Relaxed crystal structures

Sr4CoSbO8 (Cmmm), relaxed in r2SCAN:
{"group": "Cmmm", "cell": {"a": 5.649, "b": 12.38, "c": 5.642}, "sites": [["Sr", "4i", 0, 0.3559, 0], ["Sr", "4j", 0, 0.1416, 0.5], ["Co", "2a", 0, 0, 0], ["Sb", "2c", 0.5, 0, 0.5], ["O", "4i", 0, 0.156, 0], ["O", "4j", 0, 0.3379, 0.5], ["O", "8o", 0.255, 0, 0.2551]]}

Sr3MnTiO7 (I4mm), relaxed in r2SCAN:
{"group": "I4mm", "cell": {"a": 3.849, "c": 20.195}, "sites": [["Sr", "2a", 0, 0, 0], ["Sr", "2a", 0, 0, 0.1797], ["Sr", "2a", 0, 0, 0.3679], ["Mn", "2a", 0, 0, 0.5852], ["Ti", "2a", 0, 0, 0.7789], ["O", "2a", 0, 0, 0.4912], ["O", "2a", 0, 0, 0.6796], ["O", "2a", 0, 0, 0.876], ["O", "4b", 0, 0.5, 0.0864], ["O", "4b", 0, 0.5, 0.2778]]}

Sr3MnTiO7 (Cmcm), relaxed in r2SCAN:
{"group": "Cmcm", "cell": {"a": 5.432, "b": 20.21, "c": 5.433}, "sites": [["Sr", "4c", 0, 0.7499, 0.25], ["Sr", "4c", 0, 0.5657, 0.25], ["Sr", "4c", 0, 0.9336, 0.25], ["Mn", "4c", 0, 0.347, 0.25], ["Ti", "4c", 0, 0.1533, 0.25], ["O", "4c", 0, 0.2516, 0.25], ["O", "4c", 0, 0.4416, 0.25], ["O", "4c", 0, 0.057, 0.25], ["O", "16h", 0.2461, 0.3458, 0.4964]]}

Sr4CoSbO8 (Cmmm), no spin, relaxed in r2SCAN:
{"group": "Cmmm", "cell": {"a": 5.494, "b": 12.547, "c": 5.477}, "sites": [["Sr", "4i", 0, 0.3524, 0], ["Sr", "4j", 0, 0.1432, 0.5], ["Co", "2a", 0, 0, 0], ["Sb", "2c", 0.5, 0, 0.5], ["O", "4i", 0, 0.1578, 0], ["O", "4j", 0, 0.3413, 0.5], ["O", "8o", 0.2471, 0, 0.2485]]}

Sr4RhSbO8 (Cmmm), no spin, relaxed in r2SCAN:
{"group": "Cmmm", "cell": {"a": 5.609, "b": 12.588, "c": 5.609}, "sites": [["Sr", "4i", 0, 0.3536, 0], ["Sr", "4j", 0, 0.1441, 0.5], ["Rh", "2a", 0, 0, 0], ["Sb", "2c", 0.5, 0, 0.5], ["O", "4i", 0, 0.1649, 0], ["O", "4j", 0, 0.3417, 0.5], ["O", "8o", 0.2529, 0, 0.2565]]}
